Relaxed structures from a DFT study of S on Al's site at the 1/2⟨110⟩ edge dislocation in Al (Fm-3m)

They can include metastable forms and reference structures, such as a clean host or a free molecule. Learned potentials proposed many of the starting structures, and made any amorphous part.

The defect in the perfect supercell (Al287S), relaxed in PBEsol with the first 44 atoms held:
288
Lattice="22.7141 0 0 11.357 20.8642 0 0 0 9.8355" pbc="T T T"
Al 5.679 6.955 0
Al 8.518 6.955 0
Al 11.357 6.955 0
Al 14.196 6.955 0
Al 9.937 2.318 0.82
Al 18.455 9.273 0.82
Al 21.294 9.273 0.82
Al 24.134 9.273 0.82
Al 8.518 4.637 1.639
Al 11.357 4.637 1.639
Al 19.875 11.591 1.639
Al 22.714 11.591 1.639
Al 7.098 6.955 2.459
Al 9.937 6.955 2.459
Al 12.777 6.955 2.459
Al 21.294 13.91 2.459
Al 17.036 9.273 3.279
Al 19.875 9.273 3.279
Al 22.714 9.273 3.279
Al 25.553 9.273 3.279
Al 9.937 4.637 4.098
Al 21.294 11.591 4.098
Al 5.679 6.955 4.918
Al 8.518 6.955 4.918
Al 11.357 6.955 4.918
Al 14.196 6.955 4.918
Al 9.937 2.318 5.737
Al 18.455 9.273 5.737
Al 21.294 9.273 5.737
Al 24.134 9.273 5.737
Al 8.518 4.637 6.557
Al 11.357 4.637 6.557
Al 19.875 11.591 6.557
Al 22.714 11.591 6.557
Al 7.098 6.955 7.377
Al 9.937 6.955 7.377
Al 12.777 6.955 7.377
Al 21.294 13.91 7.377
Al 17.036 9.273 8.196
Al 19.875 9.273 8.196
Al 22.714 9.273 8.196
Al 25.553 9.273 8.196
Al 9.937 4.637 9.016
Al 21.294 11.591 9.016
Al 2.851 0.006 0.005
Al 8.519 0.001 -0.001
Al 11.352 0.002 0.003
Al 14.193 0.001 0
Al 17.022 0.005 0.009
Al 19.874 0.027 0.006
Al 22.721 0.032 0.008
Al 17.034 6.956 0
Al 19.876 6.954 0.003
Al 22.715 6.954 0.002
Al 1.421 2.32 0.824
Al 4.26 2.322 0.821
Al 7.098 2.319 0.82
Al 12.774 2.317 0.821
Al 15.614 2.319 0.824
Al 18.454 2.322 0.826
Al 21.293 2.341 0.828
Al 7.094 9.268 0.818
Al 9.936 9.267 0.818
Al 12.78 9.269 0.818
Al 15.616 9.271 0.818
Al 26.973 9.272 0.818
Al 9.939 16.119 0.831
Al 12.784 16.226 0.818
Al 15.618 16.232 0.817
Al 18.46 16.229 0.816
Al 21.294 16.228 0.819
Al 24.13 16.226 0.821
Al 26.969 16.227 0.819
Al 29.808 16.227 0.813
Al 2.841 4.642 1.644
Al 5.683 4.638 1.643
Al 14.193 4.639 1.64
Al 17.035 4.641 1.642
Al 19.871 4.639 1.647
Al 22.715 4.638 1.643
Al 8.516 11.577 1.633
Al 11.358 11.579 1.632
Al 14.197 11.59 1.636
Al 17.037 11.591 1.636
Al 25.553 11.592 1.636
Al 28.393 11.589 1.638
Al 17.046 18.546 1.638
Al 19.878 18.548 1.64
Al 22.71 18.546 1.64
Al 25.541 18.549 1.64
Al 14.215 18.552 1.643
Al 28.369 18.553 1.649
Al 11.448 18.577 1.732
Al 31.145 18.575 1.713
Al 1.434 0.011 2.471
Al 4.268 0.005 2.466
Al 7.101 0 2.458
Al 9.936 0.002 2.461
Al 12.771 0.003 2.46
Al 15.602 0.006 2.471
Al 18.436 0.014 2.478
Al 21.294 0.009 2.469
Al 4.257 6.957 2.46
Al 15.617 6.954 2.461
Al 18.458 6.956 2.462
Al 21.293 6.953 2.462
Al 24.135 6.958 2.461
Al 9.935 13.869 2.47
Al 12.778 13.907 2.451
Al 15.618 13.913 2.455
Al 18.454 13.911 2.457
Al 24.135 13.908 2.459
Al 26.972 13.909 2.457
Al 29.812 13.904 2.453
Al 2.844 2.329 3.283
Al 5.681 2.323 3.28
Al 8.518 2.319 3.279
Al 11.356 2.319 3.28
Al 14.191 2.321 3.281
Al 17.03 2.326 3.287
Al 19.877 2.32 3.292
Al 22.713 2.317 3.287
Al 5.677 9.273 3.277
Al 8.515 9.271 3.279
Al 11.357 9.271 3.281
Al 14.197 9.271 3.279
Al 11.353 16.23 3.259
Al 14.197 16.231 3.273
Al 17.037 16.232 3.271
Al 19.874 16.226 3.276
Al 22.711 16.226 3.278
Al 25.552 16.23 3.276
Al 28.394 16.23 3.276
Al 31.236 16.229 3.26
Al 4.261 4.639 4.1
Al 7.101 4.639 4.099
Al 12.776 4.64 4.099
Al 15.615 4.64 4.103
Al 18.457 4.636 4.107
Al 21.296 4.635 4.1
Al 24.134 4.639 4.102
Al 7.098 11.59 4.094
Al 9.937 11.58 4.095
Al 12.775 11.588 4.097
Al 15.618 11.59 4.095
Al 18.457 11.591 4.096
Al 24.132 11.59 4.096
Al 26.972 11.591 4.094
Al 15.628 18.547 4.099
Al 18.459 18.543 4.096
Al 21.291 18.546 4.099
Al 24.129 18.546 4.102
Al 32.65 18.547 4.09
Al 26.962 18.55 4.101
Al 12.798 18.551 4.154
Al 29.795 18.55 4.151
Al 0.007 0.002 4.928
Al 2.85 0.012 4.927
Al 5.688 0.003 4.921
Al 8.518 -0.001 4.917
Al 11.357 0 4.919
Al 14.19 0.003 4.92
Al 17.026 0.011 4.93
Al 19.872 -0.002 4.931
Al 17.037 6.956 4.919
Al 19.875 6.955 4.918
Al 22.716 6.956 4.919
Al 25.552 6.955 4.918
Al 8.515 13.907 4.914
Al 11.357 13.907 4.914
Al 14.192 13.909 4.914
Al 17.033 13.91 4.917
Al 19.874 13.91 4.917
Al 22.713 13.908 4.918
Al 25.554 13.908 4.914
Al 28.394 13.907 4.913
Al 1.427 2.321 5.74
Al 4.264 2.325 5.739
Al 7.098 2.322 5.739
Al 12.773 2.32 5.736
Al 15.612 2.323 5.74
Al 18.452 2.319 5.744
Al 7.097 9.271 5.735
Al 9.938 9.273 5.738
Al 12.777 9.273 5.733
Al 15.619 9.273 5.733
Al 26.971 9.274 5.737
Al 9.936 16.237 5.731
Al 12.78 16.219 5.729
Al 15.626 16.223 5.732
Al 18.457 16.227 5.736
Al 21.296 16.227 5.736
Al 24.132 16.231 5.739
Al 26.964 16.226 5.73
Al 29.806 16.221 5.726
Al 21.295 2.306 5.752
Al 8.517 11.592 6.549
Al 11.357 11.591 6.547
Al 14.198 11.589 6.547
Al 28.388 11.588 6.549
Al 2.843 4.64 6.557
Al 5.681 4.641 6.556
Al 14.194 4.641 6.556
Al 17.035 4.64 6.556
Al 19.879 4.635 6.554
Al 22.715 4.635 6.555
Al 17.039 11.591 6.552
Al 25.551 11.591 6.554
Al 11.339 18.542 6.594
Al 14.217 18.547 6.561
Al 17.038 18.546 6.561
Al 19.881 18.548 6.559
Al 22.712 18.547 6.559
Al 25.55 18.548 6.564
Al 28.374 18.549 6.56
Al 31.243 18.541 6.597
Al 4.263 0.005 7.379
Al 7.1 0 7.379
Al 9.938 0.003 7.379
Al 12.773 0 7.38
Al 15.613 0.002 7.383
Al 4.257 6.956 7.375
Al 15.617 6.957 7.375
Al 18.457 6.955 7.376
Al 21.296 6.953 7.376
Al 24.132 6.956 7.377
Al 9.936 13.896 7.366
Al 12.777 13.905 7.372
Al 15.618 13.906 7.372
Al 18.458 13.909 7.374
Al 24.132 13.911 7.375
Al 26.972 13.904 7.372
Al 29.811 13.908 7.372
Al 32.652 20.844 7.4
Al 12.772 20.86 7.389
Al 29.818 20.856 7.39
Al 2.844 2.318 8.196
Al 5.682 2.322 8.194
Al 8.518 2.319 8.196
Al 11.354 2.319 8.199
Al 14.192 2.322 8.198
Al 17.033 2.32 8.198
Al 19.871 2.333 8.196
Al 22.718 2.333 8.194
Al 5.676 9.271 8.192
Al 8.517 9.273 8.193
Al 11.358 9.269 8.191
Al 14.2 9.271 8.192
Al 11.372 16.216 8.182
Al 14.216 16.22 8.184
Al 17.041 16.228 8.196
Al 19.88 16.227 8.197
Al 22.712 16.227 8.196
Al 25.549 16.232 8.199
Al 28.372 16.219 8.185
Al 31.213 16.213 8.176
Al 4.261 4.638 9.017
Al 7.099 4.638 9.018
Al 12.776 4.638 9.014
Al 15.614 4.638 9.016
Al 18.453 4.634 9.019
Al 21.297 4.646 9.014
Al 24.133 4.636 9.016
Al 7.094 11.585 9.005
Al 9.935 11.578 9.006
Al 12.78 11.581 9.008
Al 15.618 11.59 9.013
Al 18.458 11.592 9.014
Al 24.13 11.592 9.013
Al 26.971 11.592 9.013
Al 12.799 18.538 9.006
Al 15.619 18.549 9.021
Al 18.46 18.545 9.014
Al 21.295 18.546 9.017
Al 24.13 18.547 9.018
Al 26.972 18.548 9.021
Al 29.791 18.535 9.005
S 32.685 18.34 9.682
Al 5.683 0.003 9.833
Al 25.553 6.958 9.833
Al 8.511 13.884 9.826
Al 11.363 13.885 9.824
Al 14.198 13.906 9.829
Al 17.039 13.909 9.83
Al 19.878 13.909 9.832
Al 22.713 13.911 9.834
Al 25.551 13.91 9.834
Al 28.392 13.911 9.832

The defect in the perfect supercell (Al287S), relaxed in PBEsol with the first 46 atoms held:
288
Lattice="22.7141 0 0 11.357 20.8642 0 0 0 9.8355" pbc="T T T"
Al 5.679 6.955 0
Al 8.518 6.955 0
Al 11.357 6.955 0
Al 19.875 13.91 0
Al 9.937 2.318 0.82
Al 18.455 9.273 0.82
Al 21.294 9.273 0.82
Al 24.134 9.273 0.82
Al 8.518 4.637 1.639
Al 11.357 4.637 1.639
Al 19.875 11.591 1.639
Al 22.714 11.591 1.639
Al 7.098 6.955 2.459
Al 9.937 6.955 2.459
Al 12.777 6.955 2.459
Al 21.294 13.91 2.459
Al 17.036 9.273 3.279
Al 19.875 9.273 3.279
Al 22.714 9.273 3.279
Al 25.553 9.273 3.279
Al 9.937 4.637 4.098
Al 18.455 11.591 4.098
Al 21.294 11.591 4.098
Al 5.679 6.955 4.918
Al 8.518 6.955 4.918
Al 11.357 6.955 4.918
Al 19.875 13.91 4.918
Al 9.937 2.318 5.737
Al 18.455 9.273 5.737
Al 21.294 9.273 5.737
Al 24.134 9.273 5.737
Al 8.518 4.637 6.557
Al 11.357 4.637 6.557
Al 19.875 11.591 6.557
Al 22.714 11.591 6.557
Al 7.098 6.955 7.377
Al 9.937 6.955 7.377
Al 12.777 6.955 7.377
Al 21.294 13.91 7.377
Al 17.036 9.273 8.196
Al 19.875 9.273 8.196
Al 22.714 9.273 8.196
Al 25.553 9.273 8.196
Al 9.937 4.637 9.016
Al 18.455 11.591 9.016
Al 21.294 11.591 9.016
Al 0.028 0.012 0.014
Al 2.855 0.005 0.003
Al 8.519 0.001 0
Al 11.355 0.001 0.001
Al 14.194 0.002 -0.001
Al 19.862 0.106 0.013
Al 14.197 6.953 0
Al 17.034 6.956 0
Al 19.876 6.959 0.001
Al 22.715 6.957 0
Al 25.553 6.958 -0.001
Al 8.516 13.882 0
Al 11.364 13.894 0.002
Al 14.197 13.909 0.005
Al 25.551 13.908 0
Al 1.424 2.32 0.82
Al 4.261 2.32 0.821
Al 7.098 2.317 0.821
Al 12.772 2.32 0.82
Al 15.611 2.317 0.821
Al 21.305 2.339 0.823
Al 18.442 2.358 0.83
Al 7.097 9.271 0.82
Al 9.937 9.273 0.821
Al 12.777 9.274 0.82
Al 15.614 9.273 0.819
Al 26.974 9.272 0.819
Al 9.942 16.196 0.821
Al 12.765 16.239 0.825
Al 15.613 16.229 0.823
Al 18.454 16.228 0.821
Al 21.291 16.226 0.819
Al 24.128 16.224 0.816
Al 26.966 16.225 0.816
Al 29.807 16.215 0.821
Al 2.844 4.64 1.643
Al 5.685 4.638 1.641
Al 14.196 4.635 1.639
Al 17.033 4.646 1.641
Al 19.88 4.647 1.642
Al 22.72 4.643 1.64
Al 8.518 11.587 1.643
Al 11.357 11.593 1.643
Al 14.197 11.59 1.643
Al 17.035 11.591 1.639
Al 25.553 11.589 1.637
Al 28.393 11.588 1.639
Al 17.036 18.546 1.64
Al 19.873 18.546 1.642
Al 22.711 18.543 1.635
Al 25.547 18.547 1.641
Al 28.402 18.541 1.627
Al 14.212 18.543 1.651
Al 11.389 18.558 1.666
Al 31.211 18.519 1.754
Al 1.443 0.006 2.473
Al 4.271 0.001 2.467
Al 9.94 0.001 2.457
Al 12.777 0.002 2.459
Al 21.303 0.007 2.459
Al 4.258 6.956 2.459
Al 15.612 6.957 2.461
Al 18.457 6.956 2.46
Al 21.294 6.955 2.461
Al 24.136 6.957 2.46
Al 9.939 13.907 2.46
Al 12.78 13.91 2.46
Al 15.617 13.911 2.461
Al 18.455 13.909 2.462
Al 24.134 13.908 2.459
Al 26.972 13.906 2.458
Al 29.813 13.901 2.458
Al 18.459 20.862 2.46
Al 26.985 20.86 2.45
Al 29.821 20.856 2.453
Al 2.845 2.327 3.281
Al 5.681 2.32 3.28
Al 8.519 2.317 3.278
Al 11.357 2.319 3.28
Al 14.196 2.314 3.279
Al 17.034 2.317 3.283
Al 19.879 2.324 3.28
Al 22.718 2.321 3.281
Al 5.679 9.272 3.279
Al 8.516 9.272 3.28
Al 11.36 9.271 3.283
Al 14.196 9.273 3.28
Al 11.359 16.221 3.289
Al 14.195 16.227 3.282
Al 17.037 16.229 3.283
Al 19.872 16.227 3.278
Al 22.712 16.229 3.278
Al 25.551 16.226 3.273
Al 28.393 16.224 3.277
Al 31.237 16.208 3.294
Al 4.263 4.639 4.099
Al 7.101 4.638 4.099
Al 12.778 4.636 4.098
Al 15.618 4.635 4.099
Al 18.454 4.638 4.1
Al 21.297 4.641 4.093
Al 24.137 4.64 4.1
Al 7.097 11.587 4.098
Al 9.939 11.585 4.099
Al 12.777 11.591 4.1
Al 15.618 11.59 4.099
Al 24.133 11.589 4.096
Al 26.971 11.589 4.095
Al 12.772 18.546 4.116
Al 15.611 18.542 4.103
Al 18.452 18.545 4.098
Al 21.288 18.545 4.1
Al 24.127 18.548 4.098
Al 26.964 18.545 4.091
Al 29.798 18.538 4.143
Al 32.666 18.538 4.11
Al 0.01 0.006 4.91
Al 2.844 0.003 4.925
Al 8.518 -0.001 4.917
Al 11.355 0 4.918
Al 14.195 -0.001 4.913
Al 17.034 0.001 4.921
Al 19.875 0.004 4.904
Al 14.194 6.954 4.918
Al 17.035 6.956 4.916
Al 19.874 6.957 4.916
Al 22.716 6.959 4.918
Al 25.554 6.955 4.918
Al 8.519 13.899 4.921
Al 11.357 13.907 4.917
Al 14.196 13.909 4.923
Al 17.034 13.91 4.925
Al 22.712 13.908 4.916
Al 25.552 13.905 4.912
Al 28.392 13.902 4.913
Al 17.038 20.861 4.92
Al 1.428 2.323 5.737
Al 4.264 2.322 5.737
Al 7.099 2.319 5.738
Al 12.778 2.314 5.739
Al 15.617 2.316 5.74
Al 18.458 2.317 5.736
Al 21.3 2.32 5.738
Al 7.099 9.27 5.737
Al 9.94 9.273 5.737
Al 12.777 9.272 5.735
Al 15.616 9.274 5.734
Al 26.972 9.272 5.739
Al 12.773 16.228 5.744
Al 15.614 16.226 5.743
Al 18.452 16.226 5.738
Al 21.292 16.227 5.737
Al 24.126 16.227 5.734
Al 26.96 16.219 5.728
Al 29.805 16.211 5.736
Al 9.933 16.232 5.762
Al 19.88 4.641 6.548
Al 25.54 18.544 6.548
Al 28.371 18.535 6.55
Al 31.232 18.549 6.55
Al 2.845 4.641 6.554
Al 5.683 4.638 6.557
Al 14.196 4.637 6.556
Al 17.037 4.637 6.554
Al 22.719 4.639 6.552
Al 8.52 11.59 6.556
Al 11.36 11.59 6.557
Al 14.196 11.594 6.557
Al 17.038 11.591 6.558
Al 25.552 11.589 6.553
Al 28.389 11.586 6.554
Al 11.341 18.548 6.595
Al 14.197 18.549 6.567
Al 17.033 18.545 6.566
Al 19.875 18.547 6.558
Al 22.709 18.544 6.557
Al 21.3 0.015 7.35
Al 1.414 0.001 7.386
Al 4.263 0.003 7.379
Al 7.101 0 7.381
Al 9.94 0.002 7.377
Al 18.455 -0.002 7.37
Al 4.26 6.956 7.376
Al 15.616 6.956 7.375
Al 18.454 6.958 7.372
Al 21.296 6.955 7.373
Al 24.135 6.955 7.378
Al 9.94 13.893 7.371
Al 12.768 13.922 7.383
Al 15.61 13.914 7.379
Al 18.455 13.912 7.377
Al 24.131 13.907 7.374
Al 26.968 13.899 7.372
Al 29.811 13.905 7.374
Al 24.132 20.861 7.377
Al 26.973 20.859 7.379
Al 2.846 2.32 8.194
Al 5.681 2.32 8.197
Al 8.521 2.318 8.197
Al 11.357 2.318 8.198
Al 14.196 2.314 8.197
Al 17.038 2.319 8.196
Al 19.88 2.341 8.187
Al 22.722 2.333 8.194
Al 5.676 9.27 8.196
Al 8.519 9.274 8.196
Al 11.358 9.272 8.193
Al 14.2 9.272 8.195
Al 14.194 16.229 8.205
Al 17.032 16.231 8.2
Al 19.871 16.226 8.198
Al 22.71 16.226 8.196
Al 25.542 16.221 8.192
Al 28.375 16.212 8.186
Al 31.228 16.195 8.194
Al 11.333 16.254 8.214
Al 4.262 4.637 9.016
Al 7.099 4.637 9.019
Al 12.776 4.637 9.013
Al 15.615 4.638 9.016
Al 18.455 4.646 9.011
Al 21.297 4.649 9.011
Al 24.138 4.64 9.014
Al 7.098 11.588 9.013
Al 9.937 11.577 9.015
Al 12.778 11.59 9.016
Al 15.615 11.593 9.017
Al 24.13 11.591 9.014
Al 26.972 11.589 9.014
Al 15.597 18.548 9.023
Al 18.448 18.543 9.016
Al 21.286 18.546 9.015
Al 24.121 18.545 9.015
Al 26.93 18.541 9.011
Al 29.72 18.512 8.979
Al 12.743 18.552 9.027
S 32.113 18.763 9.356
Al 17.036 13.91 9.834
Al 22.711 13.909 9.834
Al 28.39 13.909 9.834
Al 17.038 20.861 9.834
Al 28.408 20.853 9.828
